Relaxed surfaces of Co3Pd4 (C2/m)

Miller indices refer to the conventional cell with roughly a = 8.6 Å, b = 3.7 Å, c = 6.1 Å, beta = 98.9°. A slab's termination, or an adsorbate's site, needn't be the most stable one. Unless it was free, the lattice is the bulk crystal's, which may come from another functional.

A (31-1) slab (15 Co and 20 Pd atoms, net moment 37.7 μB), relaxed in r2SCAN:
35
Lattice="7.0148 0 0 3.3708 6.1774 0 0 0 23.1093" pbc="T T F"
Pd 2.319 0.905 7.099
Pd 4.882 1.734 7.128
Pd 5.262 4.367 7.114
Pd 7.837 5.224 7.167
Co 2.826 3.495 7.314
Co 10.282 6.12 7.29
Co 7.376 2.66 7.355
Co 3.896 0.497 9.262
Pd 6.336 1.384 9.349
Co 4.412 3.186 9.326
Co 6.767 4.014 9.306
Pd 1.857 2.279 9.387
Pd 9.27 4.88 9.411
Pd 4.84 5.768 9.398
Pd 3.472 1.905 11.449
Co 3.872 4.523 11.46
Pd 6.403 5.386 11.54
Co 0.999 1.005 11.555
Pd 5.981 2.803 11.569
Co 8.512 3.665 11.649
Pd 5.542 0.106 11.66
Pd 7.544 2.421 13.711
Pd 3.114 3.309 13.699
Pd 3.512 5.909 13.723
Pd 2.678 0.627 13.761
Co 5.117 1.514 13.848
Co 5.617 4.175 13.803
Co 7.972 5.002 13.783
Co 2.102 2.068 15.819
Co 9.558 4.693 15.796
Co 5.008 5.528 15.754
Pd 4.547 2.964 15.942
Pd 4.131 0.277 15.981
Pd 6.694 1.106 16.01
Pd 7.122 3.822 15.995

A (112) slab (15 Co and 20 Pd atoms, net moment 37.4 μB), relaxed in r2SCAN:
35
Lattice="4.5908 0 0 2.0917 9.4478 0 0 0 23.0616" pbc="T T F"
Pd 3.719 4.063 7.136
Pd 1.413 5.426 7.143
Pd 3.628 9.321 7.107
Pd 3.844 1.306 7.155
Co 1.494 2.718 7.275
Co 3.755 6.714 7.291
Co 5.976 8.091 7.309
Co 4.586 0.03 9.322
Co 2.25 4.055 9.328
Co 4.427 5.389 9.302
Pd 2.125 6.7 9.347
Pd 2.199 1.381 9.355
Pd 4.504 2.745 9.368
Pd 4.436 8.078 9.371
Co 0.706 1.429 11.547
Co 2.913 2.742 11.515
Pd 5.231 4.078 11.495
Pd 2.959 5.415 11.519
Co 5.151 6.809 11.531
Pd 2.751 8.204 11.543
Pd 2.979 0.093 11.567
Co 1.369 0.116 13.734
Pd 3.705 1.426 13.694
Pd 1.419 2.79 13.707
Co 3.623 4.141 13.74
Pd 1.275 5.541 13.69
Pd 3.585 6.918 13.715
Co 5.874 8.23 13.76
Co 2.125 1.453 15.786
Co 4.325 5.528 15.752
Co 1.956 6.905 15.771
Pd 4.49 0.108 15.925
Pd 4.365 2.865 15.907
Pd 4.298 8.193 15.918
Pd 2.082 4.298 15.954

A (401) slab (18 Co and 24 Pd atoms, net moment 44.9 μB), relaxed in r2SCAN:
42
Lattice="3.7505 0 0 -1.8752 13.5979 0 0 0 23.6684" pbc="T T F"
Pd 1.872 0.088 7.135
Pd 1.861 3.846 7.128
Pd 1.871 7.803 7.133
Pd 1.871 11.498 7.091
Co -0.008 5.786 7.277
Co -0.005 1.938 7.41
Co -0.002 9.691 7.439
Pd 1.87 1.982 9.048
Pd 1.872 5.745 9.012
Co 1.873 9.722 9.037
Pd -0.003 11.675 9.016
Co 1.872 13.572 8.951
Co -0.003 3.86 9.052
Pd -0.002 7.791 9.075
Co 1.88 3.863 10.892
Pd -0.003 5.775 10.909
Co 1.874 7.754 10.901
Pd -0.001 9.781 10.867
Co 1.874 11.678 10.931
Pd -0.001 13.552 10.89
Pd -0.002 1.974 10.968
Pd 0.002 7.746 12.7
Co 0.001 11.641 12.737
Co 1.876 1.967 12.768
Pd 0.003 3.945 12.759
Co 1.871 5.858 12.776
Pd 1.876 9.767 12.778
Pd 1.876 13.538 12.802
Pd 0.002 1.93 14.594
Co 0.003 5.861 14.616
Pd 1.88 7.739 14.621
Co 0.002 13.596 14.631
Pd 1.879 3.975 14.657
Co 0.003 9.747 14.717
Pd 1.878 11.644 14.652
Co 0.002 0.03 16.229
Co 0.005 7.783 16.258
Co 0.008 3.935 16.392
Pd 1.88 1.918 16.536
Pd 1.889 5.875 16.54
Pd 1.878 9.633 16.533
Pd 0.004 11.821 16.577

A (111) slab (12 Co and 16 Pd atoms, net moment 30.2 μB), relaxed in r2SCAN:
28
Lattice="4.5908 0 0 0.5598 7.1502 0 0 0 25.3404" pbc="T T F"
Co 3.779 5.606 7.42
Pd 1.444 4.415 7.565
Pd 3.745 3.138 7.929
Co 1.493 1.929 8.417
Pd 3.83 0.576 8.669
Pd 2.08 6.45 9.134
Co 4.459 5.133 9.609
Co 2.243 3.884 10.008
Pd 4.508 2.598 10.445
Pd 2.201 1.315 10.806
Co 5.124 7.139 11.194
Pd 2.918 5.827 11.639
Pd 0.6 4.548 12.063
Co 2.88 3.283 12.446
Co 0.739 2.02 12.894
Pd 3.019 0.755 13.277
Pd 1.26 6.626 13.702
Co 3.645 5.314 14.147
Pd 1.417 3.988 14.534
Pd 3.701 2.705 14.895
Co 1.375 1.419 15.332
Co 3.75 0.17 15.732
Pd 2.098 6.003 16.207
Pd 4.38 4.727 16.671
Co 2.125 3.374 16.924
Pd 4.465 2.165 17.411
Pd 2.174 0.888 17.776
Co 4.99 6.847 17.92

A (20-3) slab (18 Co and 24 Pd atoms, net moment 45.5 μB), relaxed in r2SCAN:
42
Lattice="3.7505 0 0 1.8752 12.9855 0 0 0 24.0877" pbc="T T F"
Pd 1.876 1.746 7.084
Pd 3.751 3.805 7.123
Pd 3.751 7.371 7.201
Pd 1.876 9.36 7.158
Co 1.876 5.589 7.341
Co 3.75 11.16 7.338
Co 1.876 12.863 7.288
Co 3.751 1.855 9.023
Pd 1.875 0.055 9.116
Pd 1.875 3.636 9.142
Co 1.876 7.494 9.062
Co 3.751 9.218 9.08
Pd 1.875 11.102 9.138
Pd 3.751 5.572 9.17
Co 3.751 3.761 11.048
Pd 3.751 7.396 11.024
Pd 1.876 9.29 11.036
Pd 1.875 1.868 11.114
Co 1.875 5.486 11.066
Co 3.75 11.124 11.099
Pd 1.875 12.945 11.142
Pd 3.751 5.581 12.946
Co 1.875 0.054 13.022
Co 3.75 1.78 13.039
Pd 1.875 3.673 12.974
Co 1.875 7.403 12.989
Pd 3.75 9.236 13.052
Pd 1.875 11.13 13.064
Pd 1.875 1.904 14.945
Pd 3.751 7.425 14.95
Pd 1.875 12.954 14.917
Pd 1.875 5.486 14.971
Co 1.875 9.308 15.008
Co 3.75 11.032 15.026
Co 3.75 3.686 15.065
Co 1.876 7.366 16.75
Co 3.75 12.937 16.747
Co 3.75 5.663 16.8
Pd 3.75 9.167 16.93
Pd 1.875 11.155 16.887
Pd 3.75 1.736 16.965
Pd 1.875 3.795 17.004

A (010) slab (18 Co and 24 Pd atoms, net moment 44.9 μB), relaxed in r2SCAN:
42
Lattice="6.1133 0 0 1.4602 8.2525 0 0 0 23.6562" pbc="T T F"
Pd 1.359 2.323 7.079
Pd 4.959 3.506 7.102
Pd 2.615 4.747 7.102
Pd 6.215 5.93 7.079
Co 0 0 7.266
Co 3.712 1.196 7.275
Co 3.861 7.056 7.275
Co 0.73 4.126 8.883
Pd 5.531 1.757 9.015
Co 3.134 2.961 8.96
Co 4.44 5.291 8.96
Pd 2.042 6.495 9.015
Pd 1.883 0.599 9.056
Pd 5.69 7.653 9.056
Co 0 0 10.88
Co 3.699 1.234 10.885
Pd 1.323 2.43 10.894
Pd 4.95 3.537 10.908
Pd 2.624 4.715 10.908
Pd 6.25 5.822 10.894
Co 3.874 7.019 10.885
Pd 1.894 0.589 12.748
Pd 5.68 7.664 12.748
Pd 5.52 1.696 12.762
Co 3.144 2.893 12.771
Co 0.73 4.126 12.776
Co 4.43 5.36 12.771
Pd 2.053 6.556 12.762
Pd 1.312 2.369 14.641
Pd 4.96 3.527 14.6
Pd 2.613 4.725 14.6
Pd 6.261 5.883 14.641
Co 3.71 1.165 14.696
Co 3.864 7.088 14.696
Co 0 0 14.774
Co 3.131 2.93 16.381
Co 0.73 4.126 16.39
Co 4.443 5.322 16.381
Pd 1.885 0.621 16.554
Pd 5.485 1.803 16.577
Pd 2.089 6.449 16.577
Pd 5.689 7.632 16.554

A (113) slab (21 Co and 28 Pd atoms, net moment 52.4 μB), relaxed in r2SCAN:
49
Lattice="4.5908 0 0 -0.9671 12.2815 0 0 0 25.8381" pbc="T T F"
Pd 1.497 0.41 7.403
Co 2.874 11.529 7.429
Pd 3.807 1.789 7.634
Co 1.49 3.058 8.026
Pd 3.703 4.432 8.109
Pd 1.397 5.747 8.355
Co 3.733 6.976 8.715
Pd 3.617 9.553 8.903
Co 1.372 8.314 8.972
Pd 1.321 10.905 9.291
Co 4.569 0.051 9.573
Pd 2.209 1.363 9.861
Pd -0.094 2.725 10.086
Co 2.229 4.007 10.265
Co -0.163 5.321 10.472
Pd 2.116 6.603 10.751
Pd -0.172 7.962 10.997
Co 2.088 9.309 11.208
Pd -0.298 10.666 11.456
Pd 2.02 11.966 11.761
Co 0.702 1.019 11.976
Co 2.902 2.329 12.187
Pd 0.637 3.629 12.421
Pd 2.956 4.95 12.658
Co 0.56 6.314 12.919
Pd 2.754 7.678 13.18
Pd 0.482 8.998 13.417
Co 2.808 10.298 13.651
Co 0.418 11.609 13.862
Pd 3.69 0.662 14.077
Pd 1.418 1.962 14.382
Co 3.622 3.318 14.63
Pd 1.291 4.666 14.841
Pd 3.595 6.025 15.087
Co 1.283 7.307 15.366
Co 3.481 8.621 15.573
Pd 1.214 9.903 15.752
Pd 3.501 11.265 15.977
Co 2.109 0.295 16.265
Pd 4.389 1.723 16.547
Pd 2.094 3.075 16.935
Co -0.252 4.314 16.866
Co 1.978 5.652 17.123
Pd -0.277 6.881 17.483
Pd 2.007 8.195 17.729
Co -0.37 9.569 17.812
Pd 1.903 10.839 18.204
Co 2.837 1.098 18.409
Pd -0.377 12.217 18.436

A (421) slab (24 Co and 32 Pd atoms, net moment 60.9 μB), relaxed in r2SCAN:
56
Lattice="8.2082 0 0 -1.1287 8.7396 0 0 0 23.592" pbc="T T F"
Pd 2.554 0.741 7.078
Pd 4.726 8.317 7.119
Pd 3.915 5.676 7.22
Pd 0.359 7.032 7.287
Co 6.791 1.88 7.396
Co 3.155 3.173 7.384
Co -0.551 4.439 7.48
Co 8.187 0.063 8.39
Pd 0.836 2.51 8.377
Pd 5.423 3.763 8.414
Pd 6.259 6.335 8.385
Co 2.603 7.58 8.399
Pd 1.68 5.069 8.469
Co 4.56 1.295 8.578
Pd 2.297 0.644 9.735
Co 4.007 5.659 9.777
Co 0.259 6.855 9.842
Pd 4.778 8.172 9.798
Pd 6.802 1.983 9.878
Pd 3.195 3.181 9.863
Co -0.537 4.417 9.855
Pd 0.069 0.045 11.069
Pd 6.262 6.255 11.115
Pd 2.522 7.539 11.065
Co 4.524 1.304 11.199
Co 0.893 2.514 11.162
Co 5.381 3.733 11.209
Pd 1.652 5.016 11.189
Co 2.287 0.638 12.393
Pd 4.03 5.666 12.403
Co 0.3 6.949 12.383
Co 4.789 8.168 12.43
Pd 6.742 1.897 12.523
Pd 3.16 3.143 12.527
Pd 7.628 4.427 12.477
Co 6.219 6.265 13.737
Pd 2.487 7.5 13.729
Pd -1.12 8.699 13.714
Pd 0.904 2.51 13.794
Co 5.423 3.827 13.75
Co 1.675 5.023 13.815
Pd 4.513 1.298 13.857
Co 2.25 0.648 15.014
Pd 4.002 5.612 15.123
Co 6.831 1.879 15.202
Co 3.079 3.102 15.193
Pd 7.631 4.347 15.207
Pd 0.259 6.919 15.178
Pd 4.846 8.172 15.215
Co 6.233 6.243 16.112
Co 0.019 0.062 16.196
Co 2.527 7.508 16.208
Pd 5.323 3.65 16.305
Pd 1.767 5.006 16.372
Pd 4.256 1.201 16.514
Pd 0.956 2.365 16.473

A (22-3) slab (24 Co and 32 Pd atoms, net moment 60.2 μB), relaxed in r2SCAN:
56
Lattice="4.5908 0 0 -1.9496 15.2745 0 0 0 23.7901" pbc="T T F"
Pd 1.17 10.767 7.124
Pd 1.474 4.428 7.173
Pd 2.911 8.551 7.211
Pd -1.802 15.173 7.202
Co 3.113 1.981 7.362
Co -0.144 6.431 7.394
Co -0.283 12.946 7.363
Pd 2.008 12.969 8.404
Pd 0.869 2.086 8.499
Pd 3.759 4.233 8.471
Co 2.23 6.443 8.535
Co -1.02 10.733 8.492
Co 0.485 15.156 8.481
Pd 0.596 8.574 8.552
Co 1.536 4.22 9.831
Pd -0.305 12.934 9.841
Co -1.788 15.147 9.799
Pd 3.131 2.012 9.948
Pd -0.068 6.418 9.926
Co 2.889 8.558 9.852
Pd 1.381 10.753 9.871
Co 0.816 1.983 11.215
Pd 2.214 6.358 11.223
Pd -0.926 10.688 11.247
Co 2.078 12.909 11.18
Pd 0.477 15.107 11.179
Pd 3.909 4.169 11.289
Co 0.725 8.576 11.253
Pd 3.002 8.536 12.543
Co 1.351 10.648 12.537
Pd -1.833 15.055 12.501
Co 3.21 1.966 12.575
Pd 1.599 4.117 12.611
Co -0.001 6.315 12.61
Pd -0.138 12.866 12.568
Pd 0.895 1.937 13.842
Pd 2.381 6.29 13.949
Pd 0.695 8.471 13.919
Co -0.812 10.666 13.939
Pd 2.144 12.806 13.864
Co 3.864 4.077 13.991
Co 0.541 15.004 13.959
Pd 1.48 10.65 15.238
Pd 3.157 1.864 15.291
Co 1.591 4.068 15.309
Co 3.097 8.491 15.298
Co -0.153 12.781 15.255
Pd -1.683 14.991 15.319
Pd 0.069 6.255 15.386
Co 0.913 1.969 16.428
Co 2.36 6.278 16.427
Co 2.221 12.793 16.396
Pd 3.878 4.051 16.588
Pd -0.835 10.673 16.579
Pd 0.602 14.796 16.618
Pd 0.906 8.457 16.666

A (314) slab (27 Co and 36 Pd atoms, net moment 68.3 μB), relaxed in r2SCAN:
63
Lattice="7.0148 0 0 -2.6347 11.5146 0 0 0 24.9266" pbc="T T F"
Pd 4.407 0.698 7.202
Pd 3.398 10.06 7.54
Co 5.584 2.961 7.877
Co 4.974 7.917 8.044
Co -0.019 0.85 8.126
Pd -0.564 5.482 8.103
Pd -1.022 10.353 8.171
Pd 0.957 3.294 8.384
Pd 0.411 8.061 8.526
Co 2.447 1.23 8.778
Co 1.904 5.81 9.037
Co 1.437 10.387 9.113
Pd 3.506 3.591 9.153
Pd 2.877 8.237 9.443
Pd 4.917 1.334 9.666
Pd 4.377 6.087 9.72
Co 3.929 10.678 9.964
Co 5.981 3.903 10.149
Co -1.542 8.556 10.251
Pd 0.483 1.635 10.497
Pd -0.094 6.391 10.622
Pd -0.578 11 10.705
Pd 1.448 4.192 10.965
Co 0.878 8.806 11.057
Co 2.963 2 11.282
Co 2.467 6.551 11.476
Pd 1.928 11.131 11.668
Pd 3.984 4.421 11.813
Pd 3.44 8.967 11.918
Pd 5.417 2.22 12.182
Co 4.93 6.847 12.319
Co 0 0 12.463
Co -0.55 4.668 12.607
Pd -1.037 9.295 12.745
Pd 0.94 2.547 13.008
Pd 0.396 7.093 13.114
Pd 2.452 0.384 13.258
Co 1.913 4.964 13.451
Co 1.417 9.515 13.645
Co 3.502 2.708 13.87
Pd 2.932 7.323 13.961
Pd 4.958 0.514 14.222
Pd 4.474 5.124 14.305
Pd 3.898 9.879 14.43
Co 5.922 2.959 14.676
Co -1.6 7.612 14.778
Co 0.451 0.836 14.962
Pd 0.003 5.427 15.207
Pd -0.537 10.181 15.261
Pd 1.503 3.278 15.483
Co 2.943 1.127 15.813
Pd 0.874 7.923 15.774
Co 2.476 5.704 15.89
Co 1.933 10.284 16.149
Pd 3.969 3.454 16.401
Pd 3.423 8.22 16.542
Pd 5.402 1.162 16.755
Pd 4.944 6.032 16.824
Co 4.399 10.664 16.8
Co -0.594 3.598 16.882
Co -1.203 8.554 17.05
Pd 0.982 1.455 17.386
Pd -0.027 10.816 17.724
